Relaxed surfaces of NaBiCs (I4/mmm)

Miller indices refer to the conventional cell with roughly a = 5.7 Å, c = 16.1 Å. A slab's termination, or an adsorbate's site, needn't be the most stable one. Unless it was free, the lattice is the bulk crystal's, which may come from another functional.

A (001) slab (4 Bi, 4 Cs and 4 Na atoms), relaxed in r2SCAN:
12
Lattice="5.6064 0 0 0 5.6064 0 0 0 31.0143" pbc="T T F"
Cs 0 0 8.24
Bi 2.803 2.803 9.625
Na 2.803 0 11.27
Na 0 2.803 11.27
Bi 2.803 2.803 12.862
Cs 0 0 14.342
Cs 2.803 2.803 16.673
Bi 0 0 18.152
Na 2.803 0 19.745
Na 0 2.803 19.745
Bi 0 0 21.389
Cs 2.803 2.803 22.775
